Relaxed point defects in CuNb3O8 (P21/c)

Each is one defect in a periodic cell, named by the atoms that it adds and removes. Nearby atoms may have rearranged, and its site needn't be the most stable one. Unless it was free, the lattice is the bulk crystal's, which may come from another functional.

O in place of one Cu atom (Cu7Nb24O65, charge -1), loosely relaxed in r2SCAN:
96
Lattice="7.5227 -5.0467 -0.0145 7.5227 5.0467 -0.0145 2.9837 0 14.6112" pbc="T T T"
O 1.668 -0.059 0.394
O 3.009 -0.593 0.57
O 9.967 -0.507 0.567
O 6.163 -2.111 0.68
O 6.258 2.925 0.656
Nb 5.394 1.253 1.084
Nb 12.781 1.27 1.096
Cu 9.052 1.26 1.169
O 7.188 0.364 1.431
O 3.68 2.122 1.448
O 14.529 0.392 1.452
O 11.084 2.113 1.539
O 8.621 -2.007 2.327
O 12.227 -0.388 2.256
O 8.699 3.07 2.263
Nb 10.586 -1.405 2.389
Nb 6.932 -1.304 2.398
O 4.839 -0.363 2.351
Nb 6.985 3.803 2.378
Nb 3.165 -1.294 2.606
O 5.942 2.154 3.119
O 5.865 -2.903 3.16
O 2.155 0.319 3.203
O 9.657 0.371 3.161
O 10.678 -2.172 4.14
O 6.922 -0.391 4.178
O 14.433 -0.388 4.157
O 10.73 2.863 4.249
Nb 9.692 -3.808 4.829
Nb 9.694 1.165 4.837
Nb 13.382 1.231 4.898
Nb 5.877 1.257 4.869
O 8.012 -2.903 5.024
O 4.191 0.5 5.025
O 8.043 2.153 5.02
O 11.7 0.458 5.05
O 5.65 -2.16 5.894
O 9.196 -0.402 5.875
O 5.671 2.897 5.868
O 9.209 4.683 5.87
Cu 3.798 -1.288 6.139
Cu 11.34 -1.304 6.119
Nb 7.443 -1.242 6.205
Nb 7.491 3.794 6.205
O 6.57 0.41 6.634
O 14.103 0.394 6.629
O 10.31 -3.015 6.694
O 10.293 2.026 6.734
O 7.716 -2.019 7.888
O 3.961 -0.404 7.943
O 11.45 -0.385 7.946
O 7.728 3.021 7.889
Nb 10.588 -3.802 8.375
Nb 10.544 1.258 8.404
Cu 6.727 1.291 8.474
Cu 14.217 1.302 8.452
O 8.859 -4.659 8.732
O 12.398 -2.884 8.68
O 8.819 0.38 8.746
O 12.371 2.158 8.732
O 13.866 -0.464 9.534
O 10.019 -2.142 9.552
O 6.333 -0.47 9.578
O 10.011 2.918 9.582
Nb 4.646 -1.229 9.698
Nb 12.18 -1.237 9.662
Nb 8.339 -1.231 9.762
Nb 8.335 3.863 9.772
O 7.333 -2.874 10.427
O 3.618 0.422 10.383
O 11.127 0.401 10.417
O 7.352 2.175 10.458
O 12.141 -2.105 11.415
O 8.376 -0.35 11.436
O 15.876 -0.336 11.424
O 12.143 2.96 11.491
Nb 7.398 1.316 12.142
Nb 11.041 -3.734 12.162
Nb 11.089 1.288 12.182
Nb 14.875 1.377 12.154
O 9.355 -2.955 12.275
O 5.713 0.407 12.323
O 13.229 0.387 12.302
O 9.411 2.064 12.282
O 3.215 -0.364 13.017
O 6.861 -2.117 13.14
O 14.43 -2.134 13.156
O 10.869 -0.344 13.161
Cu 9.035 -1.236 13.442
Cu 8.943 3.826 13.432
Nb 12.682 -1.272 13.488
Nb 5.055 -1.221 13.482
O 11.723 -2.848 13.82
O 11.778 2.152 13.94
O 8.133 0.538 13.982
O 15.501 0.538 13.995

O in place of one Cu atom (Cu7Nb24O65, charge -3), loosely relaxed in r2SCAN:
96
Lattice="7.5227 -5.0467 -0.0145 7.5227 5.0467 -0.0145 2.9837 0 14.6112" pbc="T T T"
O 2.694 -1.004 0.273
O 9.945 -0.454 0.526
O 6.346 2.955 0.64
O 6.175 -2.101 0.668
Nb 5.41 1.315 1.061
Nb 12.688 1.309 1.14
Cu 9.069 1.312 1.159
O 11.394 -2.586 1.306
O 7.2 0.427 1.394
O 14.562 0.414 1.428
O 11.108 2.192 1.512
O 2.391 0.734 1.676
O 8.62 3.066 2.212
O 8.587 -1.858 2.32
Nb 2.9 -0.836 2.269
O 4.835 -0.268 2.268
O 12.236 -0.302 2.301
Nb 10.531 -1.333 2.416
Nb 6.848 -1.244 2.354
Nb 6.942 3.893 2.389
O 5.882 -2.882 3.15
O 9.677 0.456 3.122
O 5.908 2.185 3.117
O 1.812 0.055 3.766
O 10.61 -2.226 4.081
O 6.879 -0.354 4.171
O 14.346 -0.374 4.223
O 10.697 2.988 4.152
Nb 9.781 1.452 4.698
Nb 5.865 1.317 4.868
Nb 13.35 1.31 4.914
Nb 9.679 -3.787 5.029
O 11.661 0.514 5.032
O 4.161 0.563 5.049
O 7.998 2.237 5.024
O 7.981 -2.863 5.08
O 9.202 -0.314 5.808
O 5.645 -2.108 5.893
O 5.6 2.915 5.9
Cu 3.808 -1.229 6.042
Cu 11.293 -1.243 6.084
Nb 7.54 -1.133 6.15
Nb 7.45 3.845 6.217
O 9.137 4.769 6.238
O 6.555 0.452 6.624
O 14.013 0.421 6.655
O 10.259 2.031 6.719
O 10.328 -2.913 6.819
O 7.745 -1.978 7.851
O 3.949 -0.426 7.908
O 11.471 -0.436 7.938
O 7.666 3.016 7.909
Nb 10.545 1.2 8.347
Nb 10.583 -3.84 8.432
Cu 14.251 1.306 8.432
Cu 6.721 1.256 8.459
O 12.376 2.103 8.648
O 12.397 -2.941 8.721
O 8.826 0.353 8.735
O 8.847 -4.665 8.832
O 10.01 2.866 9.518
O 10.026 -2.17 9.584
Nb 4.636 -1.291 9.612
O 6.323 -0.523 9.554
O 13.867 -0.501 9.586
Nb 8.324 -1.285 9.731
Nb 12.18 -1.274 9.673
Nb 8.331 3.783 9.735
O 7.379 -2.963 10.389
O 3.625 0.344 10.411
O 11.112 0.333 10.375
O 7.356 2.127 10.447
O 12.104 2.796 11.336
O 12.136 -2.171 11.414
O 8.365 -0.383 11.403
O 15.939 -0.448 11.447
Nb 14.925 1.195 12.097
Nb 7.407 1.289 12.15
Nb 11.094 -3.797 12.202
Nb 11.045 1.182 12.166
O 9.401 -3.053 12.271
O 13.222 0.299 12.261
O 5.726 0.362 12.252
O 9.393 2.015 12.271
O 6.956 -2.178 12.935
O 14.409 -2.157 13.114
O 10.83 -0.465 13.127
O 3.347 -0.426 13.124
Nb 5.16 -1.392 13.249
Cu 8.966 -1.294 13.431
Nb 12.667 -1.319 13.506
Cu 9.03 3.829 13.468
O 11.788 2.011 13.818
O 11.78 -2.937 13.856
O 8.049 0.508 13.991
O 15.47 0.543 13.996

O in place of one Nb atom (Cu8Nb23O65, charge -3), loosely relaxed in r2SCAN:
96
Lattice="7.5227 -5.0467 -0.0145 7.5227 5.0467 -0.0145 2.9837 0 14.6112" pbc="T T T"
O 6.068 -1.967 0.176
O 2.462 -0.498 0.569
O 9.945 -0.539 0.598
O 6.18 2.986 0.69
Cu 9.249 -3.839 1.155
O 7.256 0.549 1.198
Nb 5.573 1.108 1.179
Cu 9.075 1.234 1.219
Nb 5.692 -3.348 1.253
O 7.238 -4.616 1.389
O 3.585 2.148 1.441
O 11.165 2.147 1.383
O 7.486 -1.956 1.989
O 12.336 -0.393 2.237
O 8.608 3.033 2.237
O 8.705 -2.457 2.322
O 4.674 -0.332 2.29
Nb 6.899 3.8 2.343
Nb 10.737 -1.326 2.39
Nb 3.14 -1.392 2.459
O 9.611 0.29 3.147
O 5.898 2.134 3.118
O 5.598 -3.054 3.225
O 2.105 0.266 3.217
O 10.663 -2.152 4.161
O 14.399 -0.389 4.155
O 10.632 2.832 4.168
O 6.916 -0.325 4.358
Nb 9.659 -3.794 4.779
Nb 9.67 1.144 4.811
Nb 5.87 1.188 4.872
Nb 13.345 1.255 4.908
O 4.148 0.491 5.032
O 8.031 2.144 5.019
O 7.958 -2.932 5.063
O 11.648 0.45 5.109
O 5.587 -2.163 5.946
O 9.181 -0.392 5.928
O 5.688 2.882 5.888
O 9.189 4.7 5.87
Cu 3.728 -1.279 6.106
Cu 11.342 -1.322 6.099
Nb 7.38 -1.174 6.132
Nb 7.46 3.796 6.182
O 10.301 -3.006 6.71
O 14.08 0.355 6.663
O 10.255 2.03 6.73
O 6.5 0.421 6.752
O 7.672 -1.995 7.906
O 3.927 -0.401 7.949
O 7.73 3.033 7.898
O 11.452 -0.409 7.951
Nb 10.566 -3.788 8.372
Nb 10.486 1.223 8.385
Cu 14.234 1.304 8.444
Cu 6.74 1.288 8.539
O 12.382 -2.901 8.729
O 12.369 2.127 8.717
O 8.841 -4.644 8.751
O 8.826 0.375 8.769
O 10.018 -2.136 9.549
O 6.299 -0.48 9.599
O 13.842 -0.469 9.555
O 10.01 2.905 9.558
Nb 8.252 -1.358 9.739
Nb 4.629 -1.275 9.661
Nb 12.154 -1.23 9.668
Nb 8.32 3.827 9.738
O 3.599 0.379 10.419
O 11.137 0.408 10.426
O 7.358 2.184 10.458
O 7.399 -2.891 10.572
O 15.872 -0.367 11.408
O 8.355 -0.304 11.379
O 12.127 -2.119 11.451
O 12.114 2.942 11.453
Nb 11.12 -3.771 12.147
O 9.447 -3.029 12.227
Nb 7.406 1.35 12.203
Nb 11.088 1.318 12.179
O 5.723 0.411 12.328
O 9.415 2.103 12.31
O 13.245 0.398 12.358
Nb 14.99 1.215 12.357
O 6.843 -2.095 13.091
O 14.379 -2.055 13.103
Cu 8.801 -1.135 13.129
O 10.869 -0.347 13.113
O 3.34 -0.361 13.168
Nb 5.146 -1.26 13.491
Nb 12.627 -1.256 13.513
Cu 8.955 3.91 13.552
O 11.802 -2.931 13.918
O 11.808 2.133 13.921
O 7.993 0.63 13.994
O 15.618 0.632 14.098

O in place of one Nb atom (Cu8Nb23O65, charge -5), loosely relaxed in r2SCAN:
96
Lattice="7.5227 -5.0467 -0.0145 7.5227 5.0467 -0.0145 2.9837 0 14.6112" pbc="T T T"
O 2.453 -0.493 0.534
O 10.03 -0.491 0.499
O 6.225 -2.119 0.589
O 6.214 2.938 0.583
Cu 8.979 1.241 1.15
Nb 5.33 1.338 1.123
Nb 12.883 1.312 1.097
Cu 8.972 -3.822 1.166
O 7.131 0.37 1.289
O 14.638 0.364 1.371
O 11.118 2.147 1.403
O 3.573 2.162 1.377
O 8.625 -2.015 2.186
O 4.776 -0.382 2.202
O 12.296 -0.38 2.22
O 8.618 3.016 2.243
Nb 10.604 -1.271 2.425
Nb 6.937 -1.227 2.387
Nb 3.087 -1.302 2.473
Nb 6.897 3.743 2.454
O 5.895 2.138 3.038
O 5.887 -2.834 3.051
O 2.141 0.374 3.083
O 9.638 0.359 3.063
O 6.956 -0.299 4.022
O 10.696 -2.162 4.065
O 14.459 -0.42 4.102
O 10.661 2.942 4.114
Nb 9.687 -3.807 4.802
O 8.027 -3.042 4.819
O 11.797 0.682 4.844
Nb 9.754 1.118 4.86
O 4.204 0.474 4.968
Nb 13.485 1.544 4.983
Nb 5.984 1.073 5.122
O 8.035 2.116 5.051
O 5.628 2.967 5.768
O 9.171 4.678 5.818
O 5.469 -2.057 5.91
O 9.629 -0.341 5.869
Cu 11.393 -1.264 6.012
Cu 3.699 -1.194 6.137
Nb 7.415 3.783 6.116
O 10.381 -3.032 6.633
O 14.068 0.403 6.565
O 10.272 2.139 6.721
O 6.438 0.561 6.772
O 7.948 -1.468 7.525
O 7.684 3.103 7.874
O 11.496 -0.351 7.951
O 3.864 -0.314 7.998
O 8.116 -2.837 8.056
Nb 10.515 1.263 8.344
Nb 10.405 -3.679 8.373
Cu 13.999 1.131 8.441
Cu 6.67 1.291 8.543
O 12.313 -2.882 8.714
O 12.344 2.18 8.707
O 16.463 0.218 8.836
O 8.851 0.488 8.819
Nb 8.204 -1.303 9.465
O 10.048 -2.043 9.594
Nb 4.535 -1.209 9.648
O 6.282 -0.545 9.559
O 13.833 -0.497 9.602
O 10.008 2.879 9.589
Nb 12.108 -1.252 9.687
Nb 8.258 3.734 9.776
O 11.146 0.415 10.42
O 7.284 2.078 10.434
O 7.378 -2.869 10.528
O 3.584 0.441 10.466
O 8.33 -0.385 11.323
O 15.861 -0.397 11.442
O 12.124 -2.13 11.46
O 12.098 2.937 11.452
Nb 7.464 1.131 12.117
Nb 11.099 -3.771 12.219
Nb 11.096 1.278 12.178
Nb 14.947 1.306 12.165
O 9.411 -3 12.332
O 5.69 0.372 12.329
O 13.25 0.393 12.307
O 9.396 2.038 12.271
O 14.425 -2.161 13.071
O 10.9 -0.377 13.131
O 6.873 -2.133 13.162
O 3.316 -0.379 13.188
Cu 9.062 -1.207 13.418
Cu 8.965 3.804 13.411
Nb 5.141 -1.285 13.496
Nb 12.76 -1.306 13.454
O 11.812 -2.926 13.94
O 11.78 2.109 13.931
O 8.02 0.53 13.994
O 15.545 0.526 14.001

O in place of one Nb atom (Cu8Nb23O65, charge -7), loosely relaxed in r2SCAN:
96
Lattice="7.5227 -5.0467 -0.0145 7.5227 5.0467 -0.0145 2.9837 0 14.6112" pbc="T T T"
O 10.184 -0.387 0.463
O 2.401 -0.411 0.581
O 6.272 2.876 0.627
O 6.174 -2.209 0.732
Cu 8.818 -3.822 1.165
Nb 5.504 1.205 1.187
Cu 8.972 1.191 1.249
Nb 12.639 1.276 1.202
O 7.181 0.24 1.415
O 14.533 0.359 1.431
O 3.715 2.102 1.448
O 10.953 2.193 1.356
O 8.713 -1.917 1.851
O 4.76 -0.436 2.244
O 12.25 -0.43 2.251
O 8.578 3.016 2.262
Nb 10.541 -1.428 2.383
Nb 6.867 3.753 2.466
Nb 6.913 -1.525 2.559
Nb 3.009 -1.21 2.58
O 5.518 -2.911 3.095
O 9.669 0.298 3.133
O 5.907 2.112 3.094
O 2.044 0.357 3.154
O 7.754 -2.908 3.806
O 6.853 -0.342 4.011
O 10.513 -2.186 4.112
O 10.6 2.928 4.147
O 14.491 -0.45 4.165
Nb 9.417 -3.701 4.922
Nb 9.844 1.015 4.908
O 4.045 0.503 5
O 11.83 0.658 4.975
Nb 13.656 1.522 5.041
Nb 5.863 1.016 5.095
O 8.071 2.02 5.104
O 5.621 2.882 5.738
O 9.169 4.582 5.804
O 5.48 -2.071 5.858
O 8.02 -3.218 6.02
Cu 11.415 -1.243 6.017
O 9.521 -0.384 5.984
Cu 3.696 -1.223 6.096
Nb 7.453 3.68 6.087
O 13.909 0.179 6.624
O 10.429 -3.011 6.714
O 6.363 0.476 6.738
O 10.325 2.145 6.773
O 7.713 3.073 7.91
O 3.953 -0.357 8.018
O 11.491 -0.337 7.983
O 7.606 -2.061 8.13
Cu 14.188 1.304 8.21
Nb 10.588 -3.729 8.397
Cu 6.793 1.286 8.443
Nb 10.581 1.312 8.397
O 12.442 -2.846 8.743
O 8.901 -4.623 8.756
O 8.852 0.5 8.768
O 12.402 2.197 8.77
Nb 8.301 -1.237 9.531
O 13.859 -0.373 9.536
O 10.089 -2.076 9.569
O 10.02 2.964 9.593
Nb 4.652 -1.187 9.722
Nb 12.183 -1.197 9.678
O 6.306 -0.367 9.711
Nb 8.297 3.851 9.712
O 11.146 0.436 10.455
O 3.621 0.453 10.481
O 7.391 2.224 10.53
O 7.454 -2.757 10.641
O 15.884 -0.289 11.382
O 12.175 -2.082 11.461
O 8.395 -0.308 11.452
O 12.13 2.961 11.495
Nb 11.149 -3.726 12.243
Nb 7.495 1.181 12.155
Nb 11.115 1.302 12.228
Nb 15.004 1.351 12.221
O 13.278 0.434 12.307
O 9.445 2.106 12.337
O 9.466 -2.944 12.409
O 5.715 0.419 12.388
O 14.502 -2.1 13.142
O 6.864 -2.105 13.23
O 3.329 -0.341 13.198
O 10.935 -0.344 13.188
Nb 12.833 -1.244 13.464
Cu 8.987 3.838 13.5
Nb 5.155 -1.251 13.564
Cu 9.183 -1.235 13.616
O 11.869 -2.876 13.923
O 8.073 0.54 14.02
O 15.579 0.541 14.018
O 11.785 2.143 13.973

O in place of one Nb atom (Cu8Nb23O65, charge -4, atomic moments summing to 1 μB), loosely relaxed in r2SCAN:
96
Lattice="7.5227 -5.0467 -0.0145 7.5227 5.0467 -0.0145 2.9837 0 14.6112" pbc="T T T"
O 2.445 -0.492 0.542
O 10.024 -0.495 0.512
O 6.226 -2.119 0.6
O 6.208 2.934 0.59
Nb 5.337 1.327 1.118
Nb 12.893 1.301 1.09
Cu 8.976 -3.824 1.17
Cu 8.981 1.237 1.151
O 7.132 0.366 1.303
O 14.64 0.359 1.38
O 11.12 2.14 1.391
O 3.569 2.15 1.382
O 8.623 -2.028 2.203
O 4.768 -0.388 2.214
O 12.291 -0.385 2.223
O 8.611 3.005 2.238
Nb 3.087 -1.317 2.448
Nb 10.613 -1.286 2.409
Nb 6.936 -1.235 2.391
Nb 6.895 3.733 2.459
O 5.884 -2.847 3.068
O 9.639 0.342 3.073
O 2.14 0.359 3.107
O 5.886 2.131 3.051
O 6.948 -0.309 4.035
O 10.7 -2.185 4.067
O 14.462 -0.427 4.112
O 10.656 2.891 4.08
Nb 9.67 -3.791 4.794
O 8.002 -3.059 4.85
Nb 9.734 1.113 4.85
O 11.801 0.614 4.864
O 4.189 0.414 5.024
Nb 13.461 1.53 4.982
Nb 5.973 1.057 5.124
O 8.029 2.106 5.055
O 5.629 2.955 5.791
O 9.215 4.667 5.849
O 5.398 -2.067 5.9
O 9.635 -0.342 5.88
Cu 11.4 -1.252 5.992
Cu 3.642 -1.195 6.095
Nb 7.427 3.783 6.113
O 10.384 -3.016 6.63
O 14.075 0.401 6.561
O 10.302 2.157 6.698
O 6.446 0.551 6.766
O 7.981 -1.444 7.529
O 7.684 3.1 7.863
O 3.865 -0.288 8.011
O 11.497 -0.335 7.951
O 8.111 -2.818 8.051
Nb 10.519 1.27 8.344
Nb 10.394 -3.665 8.375
Cu 14.002 1.138 8.428
Cu 6.669 1.308 8.529
O 12.309 -2.866 8.708
O 12.346 2.197 8.703
O 16.453 0.227 8.82
O 8.861 0.509 8.812
Nb 8.208 -1.295 9.473
O 6.29 -0.531 9.544
O 10.051 -2.033 9.593
O 13.839 -0.487 9.592
O 10.014 2.894 9.576
Nb 4.543 -1.197 9.654
Nb 12.121 -1.249 9.697
Nb 8.265 3.743 9.786
O 11.151 0.432 10.401
O 7.283 2.093 10.43
O 7.383 -2.859 10.528
O 3.583 0.453 10.46
O 8.338 -0.37 11.318
O 15.87 -0.388 11.439
O 12.102 2.947 11.445
O 12.131 -2.122 11.46
Nb 7.461 1.141 12.114
Nb 11.097 -3.765 12.22
Nb 11.095 1.283 12.172
Nb 14.946 1.318 12.165
O 9.412 -2.99 12.337
O 5.694 0.376 12.325
O 13.255 0.396 12.303
O 9.398 2.047 12.267
O 14.43 -2.155 13.075
O 10.904 -0.37 13.123
O 6.871 -2.129 13.164
O 3.316 -0.373 13.185
Cu 9.067 -1.208 13.42
Cu 8.971 3.801 13.412
Nb 5.138 -1.281 13.496
Nb 12.764 -1.3 13.455
O 11.814 -2.918 13.937
O 11.779 2.115 13.925
O 8.025 0.527 13.991
O 15.551 0.522 13.998

O in place of one Nb atom (Cu8Nb23O65, charge -6, atomic moments summing to 1 μB), loosely relaxed in r2SCAN:
96
Lattice="7.5227 -5.0467 -0.0145 7.5227 5.0467 -0.0145 2.9837 0 14.6112" pbc="T T T"
O 10.182 -0.389 0.468
O 2.398 -0.418 0.591
O 6.27 2.877 0.636
O 6.166 -2.207 0.737
Cu 8.81 -3.828 1.164
Nb 5.512 1.2 1.181
Nb 12.639 1.269 1.203
Cu 8.972 1.193 1.251
O 7.184 0.239 1.42
O 14.529 0.357 1.442
O 3.711 2.092 1.444
O 10.948 2.186 1.357
O 8.709 -1.921 1.85
O 4.757 -0.437 2.252
O 12.243 -0.432 2.257
O 8.572 3.011 2.267
Nb 10.546 -1.44 2.36
Nb 6.866 3.748 2.473
Nb 6.911 -1.53 2.551
Nb 3.014 -1.218 2.563
O 5.516 -2.922 3.108
O 9.664 0.289 3.141
O 5.9 2.11 3.107
O 2.048 0.342 3.17
O 7.753 -2.919 3.798
O 6.862 -0.351 4.017
O 10.507 -2.207 4.098
O 10.6 2.891 4.123
O 14.498 -0.445 4.179
Nb 9.411 -3.698 4.911
Nb 9.831 1.025 4.89
O 4.066 0.47 5.022
O 11.83 0.592 4.986
Nb 13.666 1.523 5.041
Nb 5.879 1.008 5.088
O 8.068 2.025 5.108
O 5.423 -2.086 5.841
O 5.616 2.885 5.763
O 9.198 4.59 5.835
O 8.006 -3.215 6.01
Cu 11.437 -1.209 5.961
O 9.579 -0.391 5.987
Cu 3.648 -1.204 6.055
Nb 7.456 3.691 6.099
O 13.908 0.184 6.629
O 10.446 -2.974 6.695
O 6.386 0.473 6.727
O 10.341 2.161 6.761
O 7.715 3.077 7.905
O 3.955 -0.327 8.022
O 11.497 -0.318 7.999
O 7.61 -2.094 8.155
Cu 14.149 1.301 8.225
Nb 10.581 -3.71 8.386
Cu 6.788 1.292 8.439
Nb 10.568 1.316 8.394
O 12.437 -2.833 8.741
O 8.917 -4.621 8.751
O 8.851 0.499 8.754
O 12.386 2.213 8.77
Nb 8.302 -1.241 9.541
O 13.866 -0.369 9.534
O 10.095 -2.068 9.57
O 10.016 2.967 9.587
Nb 4.65 -1.175 9.733
Nb 12.188 -1.193 9.697
O 6.308 -0.366 9.701
Nb 8.299 3.859 9.728
O 11.147 0.445 10.446
O 3.622 0.465 10.474
O 7.389 2.228 10.519
O 7.457 -2.749 10.657
O 15.895 -0.287 11.387
O 12.179 -2.08 11.463
O 8.396 -0.304 11.452
O 12.132 2.966 11.491
Nb 7.492 1.188 12.15
Nb 11.145 -3.729 12.245
Nb 11.112 1.303 12.229
Nb 14.999 1.355 12.232
O 13.28 0.434 12.307
O 9.444 2.108 12.334
O 9.466 -2.943 12.416
O 5.717 0.418 12.387
O 14.502 -2.1 13.139
O 6.868 -2.103 13.242
O 3.329 -0.341 13.198
O 10.934 -0.344 13.184
Nb 12.831 -1.245 13.466
Cu 8.991 3.837 13.499
Nb 5.157 -1.25 13.564
Cu 9.171 -1.24 13.603
O 11.87 -2.876 13.924
O 8.073 0.54 14.02
O 15.581 0.537 14.022
O 11.785 2.146 13.968

Cu in place of one O atom (Cu9Nb24O63, charge +1), loosely relaxed in r2SCAN:
96
Lattice="7.5227 -5.0467 -0.0145 7.5227 5.0467 -0.0145 2.9837 0 14.6112" pbc="T T T"
O 6.227 -2.114 0.626
O 2.464 -0.494 0.6
O 9.999 -0.489 0.576
O 6.212 2.923 0.652
Nb 12.87 1.287 1.045
Nb 5.322 1.264 1.074
Cu 8.983 -3.824 1.163
Cu 8.997 1.246 1.153
O 7.145 0.387 1.395
O 14.656 0.368 1.406
O 3.584 2.135 1.423
O 11.125 2.135 1.423
O 8.617 -2.056 2.256
O 4.765 -0.373 2.266
O 12.294 -0.365 2.254
O 8.611 2.997 2.259
Nb 3.101 -1.33 2.448
Nb 6.946 -1.258 2.37
Nb 10.634 -1.313 2.395
Nb 6.92 3.748 2.379
O 5.885 -2.9 3.069
O 9.625 0.343 3.116
O 5.862 2.125 3.113
O 2.097 0.347 3.159
O 10.661 -2.166 4.118
O 10.639 2.883 4.136
O 6.884 -0.435 4.16
O 14.439 -0.412 4.174
Nb 9.698 -3.799 4.788
Nb 9.709 1.17 4.805
Nb 13.403 1.242 4.791
Nb 5.818 1.207 4.872
O 7.978 -2.936 5.012
O 4.124 0.427 5.035
O 11.693 0.494 4.955
O 7.993 2.085 4.971
O 9.188 -0.403 5.838
O 5.657 -2.241 5.909
O 5.64 2.82 5.85
O 9.156 4.72 5.901
Cu 11.275 -1.354 6.022
Cu 3.828 -1.308 6.13
Nb 7.572 3.71 6.119
Nb 7.455 -1.274 6.207
O 6.546 0.36 6.619
O 10.277 -3.028 6.702
O 10.283 2.043 6.698
Cu 13.194 -0.018 7.067
O 7.734 -2.017 7.899
O 7.686 3.06 7.879
O 3.94 -0.39 7.976
O 11.485 -0.345 7.957
Nb 10.57 -3.788 8.382
Cu 6.694 1.31 8.45
Nb 10.521 1.314 8.405
Cu 14.336 1.358 8.625
O 12.373 -2.862 8.717
O 8.833 0.41 8.731
O 12.377 2.171 8.744
O 8.826 -4.632 8.758
O 10.02 -2.117 9.567
O 6.35 -0.456 9.579
O 13.835 -0.483 9.621
O 10.004 2.926 9.568
Nb 4.662 -1.222 9.722
Nb 12.137 -1.255 9.758
Nb 8.344 -1.187 9.777
Nb 8.315 3.859 9.76
O 3.605 0.405 10.442
O 11.106 0.4 10.428
O 7.371 -2.845 10.491
O 7.361 2.17 10.45
O 15.912 -0.347 11.432
O 12.141 -2.143 11.488
O 8.405 -0.344 11.461
O 12.146 2.923 11.472
Nb 7.399 1.329 12.142
Nb 11.088 -3.792 12.214
Nb 11.098 1.293 12.201
Nb 14.926 1.318 12.161
O 9.414 -3.003 12.335
O 5.734 0.375 12.336
O 13.258 0.378 12.324
O 9.407 2.052 12.327
O 14.426 -2.134 13.147
O 6.918 -2.138 13.189
O 3.359 -0.385 13.203
O 10.894 -0.367 13.173
Cu 9.045 -1.221 13.41
Cu 9.027 3.804 13.422
Nb 5.185 -1.27 13.526
Nb 12.689 -1.276 13.509
O 11.808 -2.926 13.941
O 11.813 2.128 13.936
O 8.028 0.497 14.007
O 15.558 0.478 13.992

Cu in place of one O atom (Cu9Nb24O63, charge +3), loosely relaxed in r2SCAN:
96
Lattice="7.5227 -5.0467 -0.0145 7.5227 5.0467 -0.0145 2.9837 0 14.6112" pbc="T T T"
O 6.22 -2.122 0.609
O 2.493 -0.516 0.57
O 9.976 -0.474 0.579
O 6.222 2.969 0.679
Nb 12.85 1.235 1.034
Cu 9.014 -3.808 1.143
Nb 5.304 1.321 1.088
Cu 8.976 1.265 1.156
O 7.13 0.424 1.417
O 14.667 0.421 1.424
O 11.139 2.137 1.413
O 3.565 2.179 1.441
O 8.599 -2.008 2.276
Nb 6.9 -1.273 2.265
O 4.765 -0.346 2.262
O 12.286 -0.341 2.251
O 8.62 3.02 2.273
Nb 3.122 -1.331 2.414
Nb 10.605 -1.271 2.433
Nb 6.943 3.801 2.398
O 2.103 0.375 3.08
O 9.625 0.398 3.149
O 5.857 2.192 3.138
O 5.86 -2.842 3.164
O 10.677 -2.12 4.148
O 6.883 -0.33 4.15
O 14.404 -0.345 4.188
O 10.666 2.934 4.153
Nb 9.748 -3.823 4.709
Nb 9.704 1.284 4.811
Nb 13.383 1.274 4.851
Nb 5.813 1.41 4.924
O 8.045 -2.883 5.018
O 11.692 0.539 5.012
O 7.974 2.185 5.022
O 4.154 0.548 5.054
O 9.203 -0.364 5.836
O 9.196 4.715 5.838
O 13.129 -2.032 5.895
Nb 7.384 -1.049 5.875
O 5.704 -2.148 5.97
Cu 3.82 -1.31 6.134
Cu 11.257 -1.229 6.129
Nb 7.502 3.818 6.218
O 6.543 0.475 6.646
O 14.179 0.495 6.701
O 10.254 2.012 6.722
O 10.209 -2.976 6.779
Cu 8.324 -3.367 7.2
O 3.993 -0.453 7.946
O 7.743 3.021 7.878
O 11.461 -0.418 7.972
Nb 10.716 -3.838 8.433
Nb 10.475 1.189 8.387
Cu 6.783 1.251 8.486
Cu 14.071 1.214 8.637
O 12.45 -2.913 8.717
O 8.785 0.187 8.675
O 12.307 2.096 8.691
O 8.931 -4.728 8.763
O 6.442 -0.665 9.446
O 10.027 -2.192 9.573
O 13.876 -0.565 9.62
O 10.011 2.826 9.579
Nb 4.688 -1.317 9.683
Nb 12.15 -1.26 9.719
Nb 8.356 3.798 9.781
Nb 8.378 -1.249 9.947
O 7.351 -2.964 10.333
O 3.683 0.34 10.421
O 11.091 0.352 10.428
O 7.401 2.071 10.427
O 15.941 -0.392 11.447
O 12.176 2.871 11.439
O 12.14 -2.169 11.464
O 8.459 -0.384 11.56
Nb 14.916 1.269 12.103
Nb 11.097 -3.799 12.18
Nb 11.091 1.278 12.197
Nb 7.395 1.37 12.189
O 9.401 -3.036 12.252
O 5.777 0.343 12.308
O 13.258 0.344 12.304
O 9.413 2.05 12.346
O 6.941 -2.178 13.109
O 14.413 -2.118 13.149
O 3.398 -0.397 13.175
O 10.878 -0.382 13.178
Cu 9.018 -1.244 13.431
Cu 9.071 3.809 13.435
Nb 5.205 -1.287 13.499
Nb 12.653 -1.273 13.524
O 11.795 -2.946 13.924
O 11.832 2.113 13.914
O 8.023 0.52 14.04
O 15.553 0.481 13.971
